Relaxed surfaces of YGaO3 (Pnma)

Miller indices refer to the conventional cell with roughly a = 5.5 Å, b = 7.5 Å, c = 5.2 Å. A slab's termination, or an adsorbate's site, needn't be the most stable one. Unless it was free, the lattice is the bulk crystal's, which may come from another functional.

A (121) slab with OH added as an adsorbate (12 Ga, 1 H, 37 O and 12 Y atoms, net moment 1 μB), relaxed in r2SCAN with the first 35 atoms held:
62
Lattice="7.6333 0 0 -0.3953 10.7262 0 0 0 22.9645" pbc="T T F"
O 7.157 9.016 6.525
O 3.744 1.715 6.583
O 7.482 3.51 6.654
O 3.947 7.044 6.668
O 1.992 5.092 6.996
Y 1.946 2.81 7.273
Y 5.603 2.748 7.449
Ga 3.982 0.143 7.596
O 5.975 0.517 7.643
Ga 0.157 5.108 7.606
Y 5.802 7.802 7.642
Y 2.119 7.923 7.593
O 1.841 10.117 7.568
Ga -0.175 10.464 7.563
Ga 3.757 5.464 7.675
O 5.72 5.245 7.936
O 0.232 6.889 8.328
O 3.596 3.678 8.546
O 4.143 9.109 8.531
O 0.773 1.393 8.569
O 3.186 6.502 9.176
O 0.473 4.237 9.298
O 7.206 9.565 9.287
O 3.777 0.916 9.356
O 5.936 2.603 9.678
Y 5.85 0.127 9.937
Y 1.878 0.044 10.143
Ga 0.198 2.6 10.232
Ga 4.014 2.6 10.232
O 5.748 7.365 10.163
Ga 0 7.963 10.232
Ga 3.817 7.963 10.232
Y 6.151 5.155 10.321
O 1.886 8.561 10.302
Y 2.179 5.073 10.527
O 2.094 2.636 10.836
O 7.573 0.937 11.134
O 4.251 4.349 11.093
O 0.452 6.351 11.188
O 4.333 9.464 11.302
O 4.468 1.56 11.892
O 7.121 3.779 11.934
O 3.533 6.835 11.96
O -0.188 8.911 12.164
O 1.838 10.628 12.445
Y 1.897 8.174 12.723
Ga 0.3 0.099 12.822
O 1.99 4.72 12.841
Ga 4.184 5.188 12.828
Ga 0.119 5.371 12.833
Y 5.421 8.218 12.831
O 5.919 6.019 12.946
Ga 3.787 10.602 12.96
Y 2.489 2.492 13.143
Y 6.002 2.291 13.344
O 5.746 10.618 13.389
O 0.533 1.715 13.801
O 3.585 8.936 13.844
O 4.369 3.718 13.865
O 0.867 6.583 14.059
O 3.918 1.147 14.418
H 3.819 0.656 15.237

A (121) slab with OH added as an adsorbate (12 Ga, 1 H, 37 O and 12 Y atoms, net moment 1 μB), relaxed in r2SCAN with the first 35 atoms held:
62
Lattice="7.6333 0 0 -0.3953 10.7262 0 0 0 22.9645" pbc="T T F"
O 7.157 9.016 6.525
O 3.744 1.715 6.583
O 7.482 3.51 6.654
O 3.947 7.044 6.668
O 1.992 5.092 6.996
Y 1.946 2.81 7.273
Y 5.603 2.748 7.449
Ga 3.982 0.143 7.596
O 5.975 0.517 7.643
Ga 0.157 5.108 7.606
Y 5.802 7.802 7.642
Y 2.119 7.923 7.593
O 1.841 10.117 7.568
Ga -0.175 10.464 7.563
Ga 3.757 5.464 7.675
O 5.72 5.245 7.936
O 0.232 6.889 8.328
O 3.596 3.678 8.546
O 4.143 9.109 8.531
O 0.773 1.393 8.569
O 3.186 6.502 9.176
O 0.473 4.237 9.298
O 7.206 9.565 9.287
O 3.777 0.916 9.356
O 5.936 2.603 9.678
Y 5.85 0.127 9.937
Y 1.878 0.044 10.143
Ga 0.198 2.6 10.232
Ga 4.014 2.6 10.232
O 5.748 7.365 10.163
Ga 0 7.963 10.232
Ga 3.817 7.963 10.232
Y 6.151 5.155 10.321
O 1.886 8.561 10.302
Y 2.179 5.073 10.527
O 2.1 2.603 10.792
O 7.584 0.91 11.141
O 4.24 4.305 11.1
O 0.435 6.381 11.263
O 4.437 9.44 11.289
O 7.251 3.733 11.812
O 3.503 6.86 11.915
O 4.445 1.58 11.97
O -0.231 8.986 12.203
O 1.948 10.617 12.455
Y 1.904 8.209 12.709
Ga 0.223 0.073 12.846
O 2.065 4.731 12.822
O 5.788 5.859 12.826
Y 5.446 8.023 12.825
Ga 3.902 10.534 12.785
Ga 4.065 5.055 12.862
Y 2.444 2.482 13.026
Ga 0.134 5.258 13.016
Y 6.181 2.471 13.363
O 6.044 0.117 13.492
O 0.636 1.586 13.81
O 3.666 8.918 13.791
O 4.267 3.534 13.919
O 0.384 6.989 13.914
O 7.316 4.173 14.516
H 6.831 4.705 15.153

A (121) slab with OH added as an adsorbate (12 Ga, 1 H, 37 O and 12 Y atoms, net moment 1 μB), relaxed in r2SCAN with the first 35 atoms held:
62
Lattice="7.6333 0 0 -0.3953 10.7262 0 0 0 22.9645" pbc="T T F"
O 7.157 9.016 6.525
O 3.744 1.715 6.583
O 7.482 3.51 6.654
O 3.947 7.044 6.668
O 1.992 5.092 6.996
Y 1.946 2.81 7.273
Y 5.603 2.748 7.449
Ga 3.982 0.143 7.596
O 5.975 0.517 7.643
Ga 0.157 5.108 7.606
Y 5.802 7.802 7.642
Y 2.119 7.923 7.593
O 1.841 10.117 7.568
Ga -0.175 10.464 7.563
Ga 3.757 5.464 7.675
O 5.72 5.245 7.936
O 0.232 6.889 8.328
O 3.596 3.678 8.546
O 4.143 9.109 8.531
O 0.773 1.393 8.569
O 3.186 6.502 9.176
O 0.473 4.237 9.298
O 7.206 9.565 9.287
O 3.777 0.916 9.356
O 5.936 2.603 9.678
Y 5.85 0.127 9.937
Y 1.878 0.044 10.143
Ga 0.198 2.6 10.232
Ga 4.014 2.6 10.232
O 5.748 7.365 10.163
Ga 0 7.963 10.232
Ga 3.817 7.963 10.232
Y 6.151 5.155 10.321
O 1.886 8.561 10.302
Y 2.179 5.073 10.527
O 2.098 2.613 10.781
O 4.223 4.329 11.104
O 7.562 0.959 11.237
O 0.429 6.348 11.175
O 4.514 9.389 11.296
O 4.496 1.558 11.841
O 7.278 3.786 11.864
O -0.238 9.035 11.965
O 3.496 6.929 12.112
O 2.047 10.708 12.488
Ga 3.91 10.469 12.678
O 2.043 4.693 12.832
O 5.779 5.718 12.833
Ga 4.021 5.047 12.892
Ga 0.183 5.385 12.859
Y 5.754 7.905 12.905
Y 1.643 8.217 12.934
Ga 0.195 0.039 13.047
Y 2.404 2.413 12.995
Y 6.077 2.4 13.163
O 5.922 0.129 13.536
O 0.518 1.746 13.83
O 3.762 8.699 13.765
O 4.247 3.46 13.876
O 0.235 6.885 13.869
O 0.36 9.552 14.398
H 0.494 9.981 15.246

A (121) slab (12 Ga, 36 O and 12 Y atoms), relaxed in r2SCAN with the first 35 atoms held:
60
Lattice="7.6333 0 0 -0.3953 10.7262 0 0 0 22.9645" pbc="T T F"
O 7.157 9.016 6.525
O 3.744 1.715 6.583
O 7.482 3.51 6.654
O 3.947 7.044 6.668
O 1.992 5.092 6.996
Y 1.946 2.81 7.273
Y 5.603 2.748 7.449
Ga 3.982 0.143 7.596
O 5.975 0.517 7.643
Ga 0.157 5.108 7.606
Y 5.802 7.802 7.642
Y 2.119 7.923 7.593
O 1.841 10.117 7.568
Ga -0.175 10.464 7.563
Ga 3.757 5.464 7.675
O 5.72 5.245 7.936
O 0.232 6.889 8.328
O 3.596 3.678 8.546
O 4.143 9.109 8.531
O 0.773 1.393 8.569
O 3.186 6.502 9.176
O 0.473 4.237 9.298
O 7.206 9.565 9.287
O 3.777 0.916 9.356
O 5.936 2.603 9.678
Y 5.85 0.127 9.937
Y 1.878 0.044 10.143
Ga 0.198 2.6 10.232
Ga 4.014 2.6 10.232
O 5.748 7.365 10.163
Ga 0 7.963 10.232
Ga 3.817 7.963 10.232
Y 6.151 5.155 10.321
O 1.886 8.561 10.302
Y 2.179 5.073 10.527
O 2.093 2.596 10.786
O 4.252 4.284 11.107
O 7.555 0.962 11.166
O 0.427 6.361 11.178
O 4.448 9.423 11.287
O 4.432 1.521 11.917
O 7.255 3.806 11.898
O 3.489 6.817 11.933
O -0.231 9.037 12.14
O 1.914 10.682 12.528
O 2.055 4.682 12.819
Y 1.831 8.119 12.826
Ga 3.873 10.459 12.787
Ga 0.239 0.091 12.859
Ga 4.047 5.056 12.867
Ga 0.173 5.46 12.901
O 5.792 5.81 12.895
Y 5.514 8.005 12.872
Y 2.426 2.451 13.015
Y 6.08 2.388 13.192
O 6.035 0.107 13.465
O 0.545 1.69 13.811
O 3.686 8.881 13.796
O 4.284 3.484 13.881
O 0.48 6.905 13.942

A (121) slab (12 Ga, 36 O and 12 Y atoms), relaxed in HSE06+D4 with the first 35 atoms held:
60
Lattice="7.6333 0 0 -0.3953 10.7262 0 0 0 22.9645" pbc="T T F"
O 7.157 9.016 6.525
O 3.744 1.715 6.583
O 7.482 3.51 6.654
O 3.947 7.044 6.668
O 1.992 5.092 6.996
Y 1.946 2.81 7.273
Y 5.603 2.748 7.449
Ga 3.982 0.143 7.596
O 5.975 0.517 7.643
Ga 0.157 5.108 7.606
Y 5.802 7.802 7.642
Y 2.119 7.923 7.593
O 1.841 10.117 7.568
Ga -0.175 10.464 7.563
Ga 3.757 5.464 7.675
O 5.72 5.245 7.936
O 0.232 6.889 8.328
O 3.596 3.678 8.546
O 4.143 9.109 8.531
O 0.773 1.393 8.569
O 3.186 6.502 9.176
O 0.473 4.237 9.298
O 7.206 9.565 9.287
O 3.777 0.916 9.356
O 5.936 2.603 9.678
Y 5.85 0.127 9.937
Y 1.878 0.044 10.143
Ga 0.198 2.6 10.232
Ga 4.014 2.6 10.232
O 5.748 7.365 10.163
Ga 0 7.963 10.232
Ga 3.817 7.963 10.232
Y 6.151 5.155 10.321
O 1.886 8.561 10.302
Y 2.179 5.073 10.527
O 2.09 2.599 10.782
O 7.556 0.953 11.144
O 4.254 4.294 11.084
O 0.428 6.356 11.16
O 4.455 9.428 11.269
O 4.424 1.532 11.904
O 7.245 3.811 11.892
O 3.49 6.825 11.921
O -0.236 9.024 12.154
O 1.914 10.688 12.49
Ga 0.227 0.089 12.831
O 2.068 4.667 12.781
Ga 4.056 5.051 12.838
Y 5.482 8.001 12.819
Y 1.832 8.118 12.803
Ga 3.867 10.467 12.755
Ga 0.182 5.457 12.873
O 5.792 5.826 12.871
Y 2.423 2.453 12.986
Y 6.076 2.384 13.162
O 6.024 0.127 13.43
O 0.545 1.688 13.769
O 4.292 3.48 13.845
O 3.679 8.888 13.756
O 0.545 6.867 13.927

A (121) slab with OH added as an adsorbate (12 Ga, 1 H, 37 O and 12 Y atoms, net moment 1 μB), relaxed in HSE06+D4 with the first 35 atoms held:
62
Lattice="7.6333 0 0 -0.3953 10.7262 0 0 0 22.9645" pbc="T T F"
O 7.157 9.016 6.525
O 3.744 1.715 6.583
O 7.482 3.51 6.654
O 3.947 7.044 6.668
O 1.992 5.092 6.996
Y 1.946 2.81 7.273
Y 5.603 2.748 7.449
Ga 3.982 0.143 7.596
O 5.975 0.517 7.643
Ga 0.157 5.108 7.606
Y 5.802 7.802 7.642
Y 2.119 7.923 7.593
O 1.841 10.117 7.568
Ga -0.175 10.464 7.563
Ga 3.757 5.464 7.675
O 5.72 5.245 7.936
O 0.232 6.889 8.328
O 3.596 3.678 8.546
O 4.143 9.109 8.531
O 0.773 1.393 8.569
O 3.186 6.502 9.176
O 0.473 4.237 9.298
O 7.206 9.565 9.287
O 3.777 0.916 9.356
O 5.936 2.603 9.678
Y 5.85 0.127 9.937
Y 1.878 0.044 10.143
Ga 0.198 2.6 10.232
Ga 4.014 2.6 10.232
O 5.748 7.365 10.163
Ga 0 7.963 10.232
Ga 3.817 7.963 10.232
Y 6.151 5.155 10.321
O 1.886 8.561 10.302
Y 2.179 5.073 10.527
O 2.095 2.637 10.828
O 7.577 0.931 11.109
O 4.25 4.363 11.072
O 0.459 6.353 11.171
O 4.338 9.466 11.284
O 4.463 1.568 11.876
O 7.107 3.783 11.914
O 3.529 6.842 11.96
O -0.189 8.913 12.162
O 1.836 10.614 12.414
Y 1.904 8.208 12.685
Ga 0.297 0.109 12.793
O 1.97 4.712 12.813
Ga 4.204 5.2 12.795
Ga 0.139 5.372 12.8
Y 5.42 8.229 12.798
O 5.933 6.034 12.91
Ga 3.787 10.614 12.933
Y 2.482 2.523 13.108
Y 5.997 2.301 13.304
O 5.74 10.635 13.347
O 0.53 1.725 13.752
O 4.375 3.732 13.825
O 3.59 8.945 13.806
O 0.802 6.65 14.05
O 3.903 1.165 14.378
H 3.799 0.696 15.205

A (100) slab (8 Ga, 24 O and 8 Y atoms), relaxed in r2SCAN:
40
Lattice="5.2559 0 0 0 7.5459 0 0 0 25.7839" pbc="T T F"
O 1.718 3.919 7.863
O 1.718 7.4 7.863
O 4.706 5.659 8.448
Y 2.481 1.886 8.458
O 0.314 1.886 8.814
Ga 0.112 3.907 8.839
Ga 0.112 7.411 8.839
Y 2.58 5.659 8.944
O 3.689 0.388 9.777
O 3.689 3.385 9.777
O 0.991 4.181 10.517
O 0.991 7.138 10.517
Y 5.109 1.886 11.09
O 3.204 5.659 11.262
Ga 2.641 3.813 11.472
Ga 2.641 7.506 11.472
O 2.09 1.886 11.571
Y 0.079 5.659 11.972
O 4.221 0.403 12.582
O 4.221 3.37 12.582
O 1.593 4.176 13.202
O 1.593 7.143 13.202
Y 2.707 1.886 13.812
O 4.718 5.659 14.213
Ga 0.013 0.04 14.312
Ga 0.013 3.733 14.312
O 0.576 1.886 14.522
Y 2.481 5.659 14.694
O 3.619 0.408 15.267
O 3.619 3.365 15.267
O 1.061 4.161 16.007
O 1.061 7.158 16.007
Y 5.208 1.886 16.84
Ga 2.74 0.135 16.945
Ga 2.74 3.638 16.945
O 2.942 5.659 16.97
O 2.078 1.886 17.336
Y 5.109 5.659 17.325
O 4.346 0.146 17.921
O 4.346 3.627 17.921

A (121) slab (16 Ga, 48 O and 16 Y atoms), relaxed in r2SCAN with the first 32 atoms held:
80
Lattice="7.6333 0 0 -0.3953 10.7262 0 0 0 25.6459" pbc="T T F"
O 5.908 2.603 10.902
Y 5.817 0.149 11.254
Y 1.87 0.052 11.35
Ga 0.198 2.6 11.482
Ga 4.014 2.6 11.482
O 5.74 7.382 11.48
Ga 0 7.963 11.482
Ga 3.817 7.963 11.482
O 1.894 8.543 11.484
Y 6.158 5.148 11.614
Y 2.212 5.051 11.71
O 2.121 2.596 12.063
O 4.257 4.308 12.446
O 7.519 0.952 12.536
O 0.51 6.325 12.527
O 4.34 9.482 12.633
O 7.308 3.735 13.013
O 4.524 1.539 13.11
O 3.504 6.892 13.119
O -0.242 8.909 13.2
O 1.894 10.621 13.583
Y 1.802 8.166 13.936
Y 5.489 8.069 14.032
O 2.121 4.673 14.161
Ga 0.198 5.254 14.164
Ga 4.014 5.254 14.164
O 5.908 5.835 14.166
Ga 0 10.617 14.164
Ga 3.817 10.617 14.164
Y 2.539 2.439 14.296
Y 6.226 2.342 14.392
O 5.74 10.613 14.744
O 3.73 1.762 7.842
O 7.16 9.015 7.784
O 7.473 3.532 7.889
O 3.941 7.086 7.923
O 1.984 5.12 8.24
Y 1.928 2.843 8.539
Y 5.599 2.766 8.696
Ga 3.981 0.177 8.843
O 1.842 10.147 8.817
Ga -0.217 10.476 8.821
O 5.952 0.524 8.887
Ga 0.14 5.128 8.853
Ga 3.757 5.492 8.902
Y 5.796 7.825 8.914
Y 2.11 7.954 8.877
O 5.717 5.268 9.19
O 0.221 6.899 9.628
O 0.74 1.42 9.839
O 3.571 3.72 9.833
O 4.149 9.113 9.832
O 3.201 6.5 10.412
O 0.489 4.233 10.514
O 7.177 9.584 10.524
O 3.766 0.928 10.592
O 0.643 1.562 15.054
O 4.471 3.632 15.122
O 3.525 8.984 15.131
O 0.814 6.716 15.234
O 3.669 1.071 15.807
O -0.135 4.104 15.814
O 0.444 9.497 15.813
O 3.794 6.318 16.018
O 5.931 7.949 16.456
Y 5.852 5.391 16.732
Ga 0.257 7.725 16.744
O 6.091 1.966 16.759
Ga 0.429 2.313 16.803
Ga 4.231 2.741 16.825
O 2.172 3.069 16.829
Y 1.904 5.263 16.769
Ga 3.874 8.089 16.793
Y 6.048 10.451 16.95
Y 2.086 10.374 17.107
O 2.031 8.097 17.406
O 0.073 6.131 17.723
O 0.68 0.728 17.804
O 4.175 9.685 17.757
O 4.487 4.202 17.862

A (001) slab (16 Ga, 48 O and 16 Y atoms), relaxed in r2SCAN:
80
Lattice="7.5459 0 0 0 11.0711 0 0 0 27.328" pbc="T T F"
O 3.536 0.755 8.698
O 3.536 6.29 8.698
O 7.476 1.007 8.757
O 7.476 6.542 8.757
O 5.39 3.055 8.908
O 5.39 8.591 8.908
Y 5.518 5.283 9.152
Y 5.518 10.819 9.152
Ga 3.755 2.393 9.538
Ga 3.755 7.928 9.538
Y 1.697 5.381 9.605
Y 1.697 10.917 9.605
Ga 7.251 2.572 9.654
Ga 7.251 8.107 9.654
O 2.049 3.143 9.792
O 2.049 8.679 9.792
O 7.232 4.34 10.316
O 7.232 9.875 10.316
O 4.33 4.747 10.858
O 4.33 10.283 10.858
O 4.108 2.021 11.359
O 7.235 1.952 11.436
O 7.235 7.487 11.436
O 4.108 7.557 11.359
O 1.873 0.467 11.675
O 1.873 6.003 11.675
Y 2.014 2.744 12.241
Y 5.673 3.443 12.168
Y 2.014 8.28 12.241
Y 5.673 8.979 12.168
Ga 3.874 0.318 12.309
Ga 3.874 5.853 12.309
Ga 0.058 0.394 12.482
Ga 0.058 5.93 12.482
O 5.777 0.06 12.939
O 5.777 5.596 12.939
O 0.541 4.196 13.23
O 0.541 9.732 13.23
O 3.392 4.159 13.382
O 3.392 9.694 13.382
O 3.392 1.391 13.875
O 3.392 6.926 13.875
O 0.541 1.429 14.027
O 0.541 6.964 14.027
O 5.777 2.828 14.318
O 5.777 8.364 14.318
Ga 0.058 3.162 14.775
Ga 0.058 8.697 14.775
Ga 3.874 3.086 14.948
Ga 3.874 8.621 14.948
Y 2.014 5.512 15.015
Y 2.014 11.048 15.015
Y 5.673 0.676 15.089
Y 5.673 6.211 15.089
O 1.873 3.235 15.582
O 1.873 8.771 15.582
O 7.235 4.72 15.821
O 7.235 10.255 15.821
O 4.108 4.789 15.898
O 4.108 10.325 15.898
O 4.33 1.979 16.398
O 4.33 7.515 16.398
O 7.232 1.572 16.941
O 7.232 7.107 16.941
O 2.049 0.376 17.465
O 2.049 5.911 17.465
Ga 7.251 5.34 17.602
Ga 7.251 10.875 17.602
Y 1.697 2.613 17.651
Ga 3.755 5.161 17.718
Y 1.697 8.149 17.651
Ga 3.755 10.696 17.718
Y 5.518 2.515 18.105
Y 5.518 8.051 18.105
O 5.39 0.288 18.349
O 5.39 5.823 18.349
O 7.476 3.775 18.5
O 7.476 9.31 18.5
O 3.536 3.523 18.559
O 3.536 9.058 18.559

A (120) slab (16 Ga, 48 O and 16 Y atoms), relaxed in r2SCAN:
80
Lattice="5.2559 0 0 0 13.3981 0 0 0 27.4237" pbc="T T F"
O 4.557 1.039 7.646
O 1.071 8.029 7.884
O 3.928 10.545 8.248
Y 5.24 12.464 8.156
O 3.179 5.859 8.289
O 2.101 12.689 8.422
Ga 5.19 2.514 8.456
Y 0.006 6.121 8.512
Ga 5.186 9.273 8.529
O 0.909 4.052 8.683
O 3.645 3.078 9.35
O 1.126 10.313 9.545
Ga 2.617 4.685 9.606
Y 2.783 1.016 9.664
Ga 2.713 11.414 9.726
O 4.547 7.979 9.763
Y 2.394 8.242 9.832
O 0.662 1.586 9.986
O 4.299 12.62 10.113
O 1.477 6.336 10.401
O 4.197 5.417 10.812
O 3.263 10.168 11.133
O 1.648 12.594 11.144
Y 5.139 3.414 11.264
O 2.052 3.84 11.421
Ga 5.197 7.017 11.399
Ga 0.062 0.346 11.453
Y 0.15 10.702 11.631
O 3.674 1.432 11.688
O 1.048 8.638 11.931
O 3.665 7.688 12.382
O 1.011 1.507 12.696
Y 2.692 5.641 12.655
Ga 2.597 2.606 12.912
Ga 2.675 9.297 12.851
O 4.731 12.49 12.853
O 0.545 6.106 13.041
O 4.166 3.747 13.246
Y 2.574 12.965 13.164
O 1.659 10.907 13.56
O 4.287 10.001 13.863
O 1.538 3.763 14.177
Y 5.202 7.943 14.26
O 3.173 1.404 14.383
Ga 5.225 4.904 14.512
O 2.103 8.418 14.57
Ga 0.047 11.611 14.573
O 3.639 6.003 14.728
Y 0.064 1.868 14.769
O 1.037 13.22 15.042
O 3.676 12.269 15.492
O 1.046 6.078 15.736
Y 2.778 10.206 15.792
Ga 2.569 0.493 16.025
O 4.68 3.669 16.003
Ga 2.69 7.164 15.97
Y 2.511 4.096 16.159
O 4.276 8.313 16.28
O 0.635 10.74 16.291
O 1.569 2.093 16.612
O 4.105 1.173 17.023
O 1.671 8.288 17.311
O 3.29 5.924 17.438
Y 5.022 12.666 17.592
Ga 0.085 9.494 17.697
O 1.919 12.929 17.661
Ga 5.245 2.825 17.818
Y 0.155 6.493 17.76
O 3.754 10.595 17.878
O 1.017 4.432 18.073
O 3.537 3.458 18.74
Y 2.634 1.388 18.912
Ga 2.558 11.635 18.894
Ga 2.562 4.996 18.968
O 4.729 8.219 19.002
O 0.551 1.65 19.134
O 1.3 10.363 19.175
Y 2.612 8.444 19.268
O 3.699 12.878 19.539
O 1.929 6.471 19.778
